Relaxed surfaces of TiAl2O5 (Cmcm)

Miller indices refer to the conventional cell with roughly a = 3.6 Å, b = 9.4 Å, c = 9.6 Å. A slab's termination, or an adsorbate's site, needn't be the most stable one. Unless it was free, the lattice is the bulk crystal's, which may come from another functional.

A (011) slab (16 Al, 40 O and 8 Ti atoms), relaxed in r2SCAN:
64
Lattice="3.592 0 0 0 13.4496 0 0 0 28.3313" pbc="T T F"
O 0 9.873 7.505
O 1.796 12.252 7.829
Ti 1.796 10.495 7.995
Al 0 8.082 8.219
O 1.796 8.289 8.258
O 0 6.268 8.379
Al 1.796 0.22 8.897
O 1.796 2.1 8.938
O 0 0.433 9.178
Al 0 2.365 9.481
O 1.796 10.345 9.787
O 0 4.077 10.141
Ti 0 5.94 10.087
O 0 8.199 10.075
Al 1.796 8.453 10.321
O 1.796 6.48 10.747
O 1.796 13.021 10.757
Ti 0 0.073 11.3
O 0 1.915 11.279
Al 1.796 11.036 11.459
O 0 11.428 11.665
Al 0 3.615 12.007
O 1.796 9.233 11.954
O 1.796 3.785 12.439
O 0 5.513 12.383
Al 1.796 5.775 12.773
O 0 0.067 13.094
O 1.796 11.326 13.389
Al 0 11.657 13.619
O 1.796 7.367 13.706
Ti 1.796 9.18 13.796
O 0 2.806 14.044
O 0 9.73 14.288
Ti 1.796 3.355 14.535
O 1.796 5.168 14.625
Al 0 0.878 14.712
O 1.796 1.21 14.942
O 0 12.468 15.237
Al 1.796 6.76 15.558
O 0 7.023 15.948
O 1.796 8.751 15.892
Al 0 8.921 16.324
O 1.796 3.302 16.377
O 0 1.107 16.667
Al 1.796 1.499 16.872
Ti 0 12.462 17.031
O 0 10.62 17.052
O 1.796 6.056 17.584
O 1.796 12.965 17.574
Al 1.796 4.082 18.01
Ti 0 6.596 18.244
O 0 8.459 18.19
O 0 4.337 18.257
O 1.796 2.191 18.544
Al 0 10.171 18.851
O 0 12.103 19.154
O 1.796 10.436 19.394
Al 1.796 12.316 19.434
O 0 6.268 19.953
O 1.796 4.247 20.073
Al 0 4.454 20.112
Ti 1.796 2.041 20.336
O 1.796 0.284 20.502
O 0 2.662 20.826
